Relaxed structures: Fd-3m CoCr2O4(100) on I4/mmm BaO2(001)

2 cells of CoCr2O4(100) on 5 of BaO2(001), with [010] along [120]; the film is strained by +2.1% and +2.1% in the plane and −2.6% along its normal. The learned potential PET-MAD placed the film on the substrate, for up to three pairs of terminations. DFT then relaxed up to 6 Å on each side of the interface, with the rest of the substrate held and the rest of the film rigid, and the same atoms of each slab alone.

The interface (30 Ba, 18 Co, 36 Cr and 132 O atoms), relaxed in r2SCAN+rVV10:
216
Lattice="3.7904 7.5807 0 -7.5807 3.7904 0 0 0 53.76" pbc="T T F"
O -3.794 3.781 7.379
O -0.004 3.781 7.379
O -3.794 7.572 7.379
O -0.004 7.572 7.379
O 3.787 7.572 7.379
Ba -1.901 1.881 8.138
Ba -5.691 5.672 8.138
Ba -1.901 5.672 8.138
Ba 1.89 5.672 8.138
Ba -1.901 9.462 8.138
O -3.797 3.783 8.873
O -0.006 3.783 8.873
O -3.797 7.573 8.873
O -0.006 7.573 8.873
O 3.784 7.573 8.873
O -1.898 1.896 10.776
O -5.688 5.687 10.776
O -1.898 5.687 10.776
O 1.892 5.687 10.776
O -1.898 9.477 10.776
Ba -3.794 3.784 11.518
Ba -0.003 3.784 11.518
Ba -3.794 7.574 11.518
Ba -0.003 7.574 11.518
Ba 3.787 7.574 11.518
O -1.895 1.895 12.255
O -5.686 5.686 12.255
O -1.895 5.686 12.255
O 1.895 5.686 12.255
O -1.895 9.476 12.255
O 0 0 14.171
O -3.79 3.79 14.171
O 0 3.79 14.171
O -3.79 7.581 14.171
O 0 7.581 14.171
Ba -1.895 1.895 14.916
Ba -5.686 5.686 14.916
Ba -1.895 5.686 14.916
Ba 1.895 5.686 14.916
Ba -1.895 9.476 14.916
O 0 0 15.661
O -3.79 3.79 15.661
O 0 3.79 15.661
O -3.79 7.581 15.661
O 0 7.581 15.661
O -1.895 1.895 17.578
O -5.686 5.686 17.578
O -1.895 5.686 17.578
O 1.895 5.686 17.578
O -1.895 9.476 17.578
Ba 0 0 18.323
Ba -3.79 3.79 18.323
Ba 0 3.79 18.323
Ba -3.79 7.581 18.323
Ba 0 7.581 18.323
O -1.895 1.895 19.068
O -5.686 5.686 19.068
O -1.895 5.686 19.068
O 1.895 5.686 19.068
O -1.895 9.476 19.068
O 0 0 20.984
O -3.79 3.79 20.984
O 0 3.79 20.984
O -3.79 7.581 20.984
O 0 7.581 20.984
Ba -5.698 5.697 21.73
Ba 1.867 5.702 21.726
Ba -1.874 9.469 21.707
Ba -1.896 1.892 21.755
Ba -1.865 5.688 21.755
O -3.814 3.806 22.463
O 0.018 3.8 22.474
O -3.79 7.633 22.46
O -0.013 7.583 22.475
O -3.772 11.312 22.466
O -2.016 1.811 24.337
O -5.687 5.753 24.383
O -1.755 5.778 24.431
O 1.882 5.814 24.877
O -1.84 9.576 24.881
Ba -3.748 7.503 25.043
Ba 0.042 0.168 25.129
Ba -3.672 3.89 25.09
Ba -0.025 3.823 25.352
Ba -0.046 7.734 25.582
O -1.821 1.93 25.8
O -5.607 5.702 25.87
O -1.894 5.745 25.914
O 2.129 5.296 26.267
O -2.411 9.42 26.276
O -3.994 2.894 27.515
O -0.954 3.46 27.856
Cr 2.415 6.182 27.901
O -3.796 11.216 27.889
O 0.865 7.042 27.967
Co -2.005 10.402 27.974
Cr -2.528 2.87 28.502
Co 0.241 3.761 29.154
Cr -0.132 0.465 29.79
O -1.961 1.409 29.759
O -2.98 4.316 29.785
O -3.822 6.86 29.836
Cr 0.746 7.22 29.84
O 0.965 2.186 29.898
O -5.857 3.505 29.881
Cr -4.781 5.199 29.905
Cr -2.034 6.166 29.928
O 2.6 6.356 29.872
O -0.165 5.438 29.963
O -1.09 7.848 29.951
Co -4.358 8.492 30.782
Co -2.476 2.827 31.053
O 0.031 0.556 31.794
O -4.997 5.136 31.818
O -1.867 6.189 31.838
Cr 0.851 2.37 31.887
Cr -5.835 3.298 31.856
O 1.637 4.221 31.94
Cr -0.088 5.248 31.904
O 0.648 7.102 31.865
Cr -1.094 8.066 31.876
O -2.836 9.059 31.947
O -4.101 2.318 31.968
O -0.864 3.388 31.969
Co -3.444 5.695 32.919
Co 2.253 7.591 32.877
Cr -3.912 2.379 33.918
O 0.799 2.538 33.863
O -5.778 3.167 33.862
Cr -1.069 3.327 33.918
Cr 1.774 4.274 33.918
O -0.093 5.062 33.862
O -1.096 8.224 33.863
Cr -2.964 9.013 33.918
O -2.044 1.591 33.974
O -2.935 4.115 33.974
O 2.751 6.01 33.974
O -3.939 7.277 33.974
Co -6.28 4.748 34.929
Co -0.595 6.643 34.929
Cr -2.015 1.431 35.939
O -3.752 2.407 35.884
O -1.228 3.299 35.883
Cr -2.964 4.274 35.939
O 1.934 4.302 35.884
Cr 2.722 6.169 35.939
Cr -3.91 7.117 35.939
O -3.123 8.985 35.883
O -0.28 0.455 35.994
O -4.7 5.25 35.994
O -2.176 6.141 35.994
O 0.986 7.146 35.994
Co 0.352 3.801 36.949
Co -1.543 9.487 36.949
O -1.988 1.272 37.903
O -2.991 4.433 37.904
O 2.695 6.329 37.904
O -3.883 6.958 37.903
Cr -0.122 0.484 37.959
O 0.855 2.22 38.015
O -5.834 3.486 38.016
Cr -4.859 5.222 37.959
O -0.149 5.381 38.016
Cr -2.017 6.17 37.959
Cr 0.826 7.117 37.959
O -1.04 7.905 38.015
Co -2.49 2.853 38.97
Co -4.385 8.538 38.97
O 0.039 0.512 39.925
O -5.018 5.194 39.924
O -1.856 6.197 39.925
O 0.667 7.09 39.924
O -4.071 2.35 40.035
Cr 0.827 2.378 39.98
Cr -5.806 3.326 39.981
O -0.91 3.355 40.036
O 1.615 4.246 40.035
Cr -0.12 5.221 39.981
Cr -1.069 8.064 39.98
O -2.805 9.041 40.036
Co -3.434 5.688 40.959
Co 2.251 7.583 40.959
O -2.049 1.586 42.017
Cr -3.903 2.369 42.002
O 0.775 2.532 41.951
O -5.757 3.175 41.954
Cr -1.067 3.342 42.017
O -2.923 4.115 42.032
Cr 1.782 4.264 42.002
O -0.071 5.07 41.954
O 2.763 6.01 42.032
O -3.944 7.272 42.017
O -1.121 8.217 41.951
Cr -2.962 9.027 42.017
Co -6.35 4.73 43.022
Co -0.665 6.625 43.022
Cr -1.953 1.399 43.941
Cr -3.848 7.084 43.941
O -3.674 2.421 43.963
O -1.251 3.276 44.019
Cr -3.007 4.29 43.97
O 2.011 4.316 43.963
Cr 2.679 6.185 43.97
O -3.146 8.962 44.019
O -0.353 0.358 44.103
O -2.248 6.044 44.103
O -4.727 5.311 44.182
O 0.958 7.207 44.182
Co 0.397 3.805 45.202
Co -1.498 9.49 45.202
Cr -5.814 4.86 45.894
Cr -0.129 6.755 45.894
O 0.631 2.285 46.23
O -1.264 7.971 46.23
O -5.011 3.408 46.285
O 0.675 5.303 46.285

The strained slab of Fd-3m CoCr2O4(100) alone (18 Co, 36 Cr and 72 O atoms), relaxed in r2SCAN+rVV10:
126
Lattice="3.7904 7.5807 0 -7.5807 3.7904 0 0 0 32" pbc="T T F"
O -3.091 9.217 6.831
O -0.972 2.657 6.94
O -3.853 2.355 6.977
O 1.284 7.367 7.025
Cr 2.974 6.246 7.09
Cr -2.364 1.624 7.168
Co -1.644 9.509 7.925
Co -0.133 3.644 8.193
Cr 0.81 7.121 8.944
O -2.01 1.284 9.02
O -0.215 5.376 8.999
O 2.67 6.363 8.992
O -3.866 6.922 9.035
O -1.04 7.913 9.026
Cr -0.143 0.504 9.078
O 0.889 2.238 9.077
O -5.89 3.532 9.066
O -3.05 4.529 9.057
Cr -4.81 5.259 9.085
Cr -2.11 6.194 9.07
Co -2.531 2.941 9.986
Co -4.382 8.509 9.964
O 0.648 7.071 10.941
O 0.026 0.575 11.011
Cr 0.821 2.413 11.03
Cr -5.824 3.336 11.021
O -5.036 5.188 10.985
Cr -0.126 5.241 11.008
O -1.857 6.251 10.964
Cr -1.069 8.1 10.994
O -4.087 2.356 11.074
O -0.916 3.404 11.069
O 1.603 4.251 11.073
O -2.816 9.084 11.073
Co -3.443 5.723 12.034
Co 2.211 7.608 12.025
Cr -3.923 2.404 13.042
O 0.789 2.563 12.986
O -5.789 3.192 12.986
Cr -1.079 3.352 13.042
Cr 1.763 4.3 13.042
O -0.103 5.088 12.986
O -1.106 8.249 12.986
Cr -2.975 9.038 13.042
O -2.055 1.616 13.098
O -2.946 4.14 13.098
O 2.74 6.035 13.098
O -3.95 7.302 13.098
Co -6.291 4.773 14.053
Co -0.605 6.668 14.053
O -3.762 2.432 15.007
O -1.239 3.324 15.007
O 1.923 4.327 15.007
O -3.134 9.01 15.007
O -0.291 0.48 15.118
Cr -2.026 1.456 15.063
Cr -2.974 4.299 15.062
O -4.711 5.276 15.118
O -2.186 6.166 15.118
Cr 2.711 6.194 15.062
Cr -3.921 7.142 15.063
O 0.975 7.171 15.118
Co 0.342 3.826 16.073
Co -1.554 9.512 16.073
O -1.999 1.297 17.027
O -3.002 4.458 17.027
O 2.684 6.354 17.027
O -3.894 6.983 17.027
Cr -0.132 0.509 17.083
O 0.845 2.245 17.139
O -5.845 3.511 17.139
Cr -4.87 5.247 17.083
O -0.159 5.407 17.139
Cr -2.028 6.195 17.083
Cr 0.816 7.143 17.083
O -1.051 7.931 17.139
Co -2.501 2.878 18.094
Co -4.396 8.563 18.094
O 0.028 0.537 19.049
O -5.029 5.22 19.048
O -1.867 6.223 19.049
O 0.657 7.115 19.048
Cr 0.816 2.404 19.104
Cr -5.816 3.352 19.104
Cr -0.131 5.247 19.104
Cr -1.079 8.089 19.104
O -4.082 2.376 19.159
O -0.92 3.38 19.159
O 1.604 4.271 19.159
O -2.815 9.066 19.159
Co -3.445 5.713 20.083
Co 2.241 7.608 20.083
O -2.059 1.611 21.14
Cr -3.914 2.394 21.126
O 0.764 2.557 21.075
O -5.768 3.2 21.078
Cr -1.078 3.367 21.141
Cr 1.772 4.289 21.126
O -0.082 5.095 21.078
O -3.954 7.297 21.14
O -1.131 8.242 21.075
Cr -2.973 9.053 21.141
O -2.934 4.14 21.155
O 2.752 6.035 21.155
Co -6.361 4.755 22.146
Co -0.676 6.65 22.146
Cr -1.963 1.424 23.064
O -3.685 2.446 23.086
O -1.261 3.302 23.142
Cr -3.017 4.315 23.094
O 2.001 4.341 23.086
Cr 2.668 6.21 23.094
Cr -3.859 7.11 23.064
O -3.157 8.987 23.142
O -0.363 0.383 23.227
O -2.259 6.069 23.227
O -4.738 5.337 23.305
O 0.947 7.232 23.305
Co 0.387 3.83 24.325
Co -1.508 9.516 24.325
Cr -5.825 4.885 25.018
Cr -0.139 6.78 25.018
O 0.621 2.31 25.354
O -5.021 3.433 25.409
O 0.664 5.328 25.409
O -1.275 7.996 25.354

The interface (30 Ba, 18 Co, 36 Cr and 132 O atoms), relaxed in r2SCAN+rVV10:
216
Lattice="3.7904 7.5807 0 -7.5807 3.7904 0 0 0 53.76" pbc="T T F"
O -3.794 3.781 7.394
O -0.004 3.781 7.394
O -3.794 7.572 7.394
O -0.004 7.572 7.394
O 3.787 7.572 7.394
Ba -1.901 1.881 8.153
Ba -5.691 5.672 8.153
Ba -1.901 5.672 8.153
Ba 1.89 5.672 8.153
Ba -1.901 9.462 8.153
O -3.797 3.783 8.888
O -0.006 3.783 8.888
O -3.797 7.573 8.888
O -0.006 7.573 8.888
O 3.784 7.573 8.888
O -1.898 1.896 10.791
O -5.688 5.687 10.791
O -1.898 5.687 10.791
O 1.892 5.687 10.791
O -1.898 9.477 10.791
Ba -3.794 3.784 11.533
Ba -0.003 3.784 11.533
Ba -3.794 7.574 11.533
Ba -0.003 7.574 11.533
Ba 3.787 7.574 11.533
O -1.895 1.895 12.27
O -5.686 5.686 12.27
O -1.895 5.686 12.27
O 1.895 5.686 12.27
O -1.895 9.476 12.27
O 0 0 14.187
O -3.79 3.79 14.187
O 0 3.79 14.187
O -3.79 7.581 14.187
O 0 7.581 14.187
Ba -1.895 1.895 14.932
Ba -5.686 5.686 14.932
Ba -1.895 5.686 14.932
Ba 1.895 5.686 14.932
Ba -1.895 9.476 14.932
O 0 0 15.677
O -3.79 3.79 15.677
O 0 3.79 15.677
O -3.79 7.581 15.677
O 0 7.581 15.677
O -1.895 1.895 17.593
O -5.686 5.686 17.593
O -1.895 5.686 17.593
O 1.895 5.686 17.593
O -1.895 9.476 17.593
Ba 0 0 18.338
Ba -3.79 3.79 18.338
Ba 0 3.79 18.338
Ba -3.79 7.581 18.338
Ba 0 7.581 18.338
O -1.895 1.895 19.083
O -5.686 5.686 19.083
O -1.895 5.686 19.083
O 1.895 5.686 19.083
O -1.895 9.476 19.083
O 0 0 21
O -3.79 3.79 21
O 0 3.79 21
O -3.79 7.581 21
O 0 7.581 21
Ba -1.898 1.888 21.746
Ba -5.676 5.679 21.706
Ba -1.886 5.683 21.718
Ba -1.897 9.478 21.741
Ba 1.885 5.691 21.772
O 0.043 3.741 22.48
O -7.561 3.811 22.484
O -3.814 3.807 22.472
O -3.827 7.563 22.482
O -0.001 7.585 22.482
O -1.873 5.63 24.263
O -1.904 1.812 24.383
O -1.933 9.513 24.356
O 1.851 5.653 24.482
O -5.705 5.595 24.813
Ba -3.689 3.687 25.091
Ba -3.666 7.653 25.146
Ba -0.047 3.807 25.178
Ba 3.643 7.524 25.202
Ba -0.084 7.582 25.206
O -1.934 5.669 25.734
O -1.916 9.627 25.834
O -1.921 1.823 25.869
O 1.849 5.63 25.973
O -5.242 5.808 26.206
Cr -5.474 4.812 27.741
O -1.649 7.344 27.659
O -4.104 3.654 27.778
O -0.588 4.188 27.754
O 0.341 1.061 27.855
Cr -1.246 5.698 28.361
Co -0.248 2.64 28.684
Co -2.15 8.502 28.912
Cr -3.642 3.501 29.602
O -2.763 5.372 29.624
O 0.193 6.319 29.634
O -1.915 2.383 29.749
O 1.293 3.452 29.795
O -5.331 4.551 29.761
Cr 1.957 5.374 29.765
Cr -4.543 6.315 29.816
O 2.676 7.131 29.791
O -3.863 8.21 29.763
Cr 1.07 8.152 29.78
O -0.628 9.253 29.786
Co -7.041 3.945 30.608
Co -1.309 5.853 30.889
Cr -1.76 2.527 31.721
O -3.57 3.336 31.666
Cr 1.082 3.442 31.743
O 2.043 5.206 31.676
O -4.611 6.511 31.737
O 0.999 8.365 31.681
Cr -0.816 9.217 31.74
O 0.078 1.723 31.797
O -0.747 4.24 31.811
O -1.829 7.478 31.819
Cr -3.66 8.266 31.752
O -2.663 9.991 31.79
Co -4.119 4.878 32.749
Co 1.559 6.8 32.762
O -1.619 2.615 33.715
O 0.936 3.415 33.715
O -3.514 8.3 33.715
O -0.959 9.101 33.715
Cr 0.133 1.593 33.771
O -5.697 4.364 33.827
Cr -0.814 4.436 33.771
O -2.566 5.457 33.827
O -0.012 6.259 33.827
Cr -1.762 7.279 33.771
O 3.12 7.352 33.827
Cr -2.709 10.121 33.771
Co -3.184 2.067 34.782
Co -5.079 7.753 34.782
O 0.206 1.449 35.736
O -0.888 4.581 35.737
O -1.689 7.135 35.736
O -2.783 10.266 35.737
O -3.73 3.633 35.847
Cr -5.553 4.436 35.792
Cr -2.711 5.384 35.792
O 1.955 5.528 35.847
O -4.532 6.186 35.847
Cr 0.132 6.331 35.792
Cr 2.975 7.279 35.792
O 1.153 8.082 35.847
Co -0.34 3.015 36.802
Co -2.235 8.7 36.802
Cr -3.657 3.489 37.812
O -5.409 4.51 37.757
O -2.855 5.311 37.756
Cr 2.029 5.384 37.812
Cr -4.604 6.331 37.812
O 0.276 6.405 37.757
O 2.831 7.206 37.756
Cr 1.081 8.226 37.812
O -1.907 2.468 37.868
O 1.225 3.562 37.868
O -3.802 8.154 37.868
O -0.671 9.248 37.868
Co -6.974 3.962 38.823
Co -1.289 5.857 38.823
Cr -1.763 2.54 39.833
O -3.584 3.345 39.777
Cr 1.08 3.489 39.833
O 2.102 5.24 39.777
O -4.678 6.476 39.778
Cr -3.658 8.226 39.833
O 1.007 8.371 39.778
Cr -0.816 9.175 39.833
O 0.06 1.738 39.889
O -0.742 4.291 39.888
O -1.835 7.423 39.889
O -2.637 9.977 39.888
Co -4.06 4.935 40.844
Co 1.626 6.83 40.844
O -1.603 2.592 41.802
O 0.924 3.414 41.796
O -5.713 4.416 41.808
O -0.027 6.311 41.808
O -3.498 8.278 41.802
O -0.972 9.099 41.796
Cr 0.107 1.583 41.857
Cr -0.829 4.446 41.854
Cr -1.788 7.269 41.857
Cr -2.724 10.132 41.854
O -2.533 5.452 41.993
O 3.153 7.347 41.993
Co -3.135 1.95 42.856
Co -5.03 7.635 42.856
Cr -5.438 4.503 43.68
Cr 0.248 6.398 43.68
O -0.751 4.668 43.797
O -2.647 10.354 43.797
O 0.271 1.485 43.916
O -3.741 3.561 43.863
O 1.945 5.456 43.863
O -4.486 6.103 43.95
O -1.624 7.17 43.916
O 1.2 7.998 43.95
Cr -2.664 5.41 44.099
Cr 3.022 7.305 44.099
Co 0.176 3.226 44.796
Co -1.719 8.912 44.796
Cr -3.552 3.341 45.787
Cr 2.134 5.236 45.787
O -2.575 4.787 45.892
O 3.11 6.682 45.892
O 1.122 3.913 46.245
O -0.773 9.598 46.245

The strained slab of Fd-3m CoCr2O4(100) alone (18 Co, 36 Cr and 72 O atoms), relaxed in r2SCAN+rVV10:
126
Lattice="3.7904 7.5807 0 -7.5807 3.7904 0 0 0 32" pbc="T T F"
O 0.371 1.573 6.778
O -0.877 4.425 6.938
O -2.379 6.895 6.894
O -3.745 3.943 6.977
Cr -5.653 4.622 7.041
Cr -2.364 5.16 7.118
Co -0.271 2.898 7.879
Co -2.08 8.16 8.144
Cr -3.656 3.421 8.9
O -5.378 4.456 8.945
O -1.913 2.416 8.977
O 1.286 3.493 9.02
O -2.843 5.243 8.973
Cr 2.017 5.39 9.037
Cr -4.586 6.271 9.033
O 0.377 6.362 9.01
O 2.784 7.141 8.984
O -3.817 8.133 9.031
Cr 1.148 8.111 9.023
O -0.648 9.136 8.951
Co -7.01 3.891 9.919
Co -1.204 5.82 9.937
Cr -1.745 2.506 10.948
O -3.599 3.26 10.894
O 2.097 5.166 10.937
O 1.039 8.346 10.916
O 0.091 1.699 11.025
Cr 1.088 3.424 10.975
O -0.738 4.225 11.026
O -4.631 6.446 10.961
O -1.803 7.389 11.021
Cr -3.638 8.186 10.984
Cr -0.807 9.123 10.961
O -2.637 9.914 11.026
Co -4.106 4.833 11.98
Co 1.568 6.761 11.989
O -1.603 2.565 12.939
O 0.952 3.366 12.939
O -3.498 8.251 12.939
O -0.944 9.051 12.939
Cr 0.149 1.544 12.995
Cr -0.798 4.386 12.995
Cr -1.746 7.229 12.995
Cr -2.694 10.072 12.995
O -5.682 4.314 13.051
O -2.55 5.408 13.051
O 0.004 6.209 13.051
O 3.135 7.303 13.051
Co -3.168 2.017 14.006
Co -5.063 7.703 14.006
O 0.222 1.4 14.96
Cr -5.538 4.386 15.015
O -0.872 4.531 14.96
Cr -2.695 5.335 15.016
Cr 0.148 6.281 15.015
O -1.673 7.085 14.96
Cr 2.991 7.23 15.016
O -2.768 10.217 14.96
O -3.714 3.583 15.071
O 1.971 5.478 15.071
O -4.517 6.137 15.071
O 1.169 8.032 15.071
Co -0.324 2.965 16.026
Co -2.219 8.651 16.026
Cr -3.641 3.439 17.036
O -5.394 4.46 16.98
O -2.839 5.261 16.98
Cr 2.044 5.334 17.036
Cr -4.589 6.281 17.036
O 0.292 6.355 16.98
O 2.847 7.156 16.98
Cr 1.097 8.176 17.036
O -1.891 2.419 17.092
O 1.24 3.512 17.092
O -3.787 8.104 17.092
O -0.655 9.198 17.092
Co -6.959 3.912 18.047
Co -1.273 5.808 18.047
O -3.568 3.295 19.001
O 2.117 5.19 19.001
O -4.663 6.426 19.002
O 1.023 8.321 19.002
O 0.076 1.688 19.112
Cr -1.747 2.491 19.057
Cr 1.095 3.439 19.057
O -0.726 4.242 19.112
O -1.819 7.373 19.112
Cr -3.642 8.176 19.057
Cr -0.8 9.125 19.057
O -2.621 9.927 19.112
Co -4.044 4.885 20.068
Co 1.641 6.78 20.068
O -1.587 2.542 21.026
O 0.939 3.364 21.02
O -5.697 4.366 21.032
O -0.012 6.262 21.032
O -3.482 8.228 21.026
O -0.956 9.05 21.02
Cr 0.122 1.534 21.081
Cr -0.813 4.397 21.077
Cr -1.773 7.22 21.081
Cr -2.708 10.082 21.077
O -2.517 5.403 21.217
O 3.169 7.298 21.217
Co -3.119 1.9 22.079
Co -5.014 7.585 22.079
Cr -5.422 4.454 22.904
Cr 0.263 6.349 22.904
O -0.736 4.618 23.021
O -2.631 10.304 23.021
O 0.287 1.435 23.139
O -3.725 3.511 23.087
O 1.96 5.407 23.087
O -1.608 7.121 23.139
O -4.47 6.054 23.174
O 1.215 7.949 23.174
Cr -2.648 5.36 23.323
Cr 3.037 7.256 23.323
Co 0.192 3.177 24.02
Co -1.703 8.862 24.02
Cr -3.536 3.291 25.011
Cr 2.15 5.186 25.011
O -2.559 4.737 25.116
O 3.126 6.633 25.116
O 1.137 3.863 25.469
O -0.758 9.548 25.469
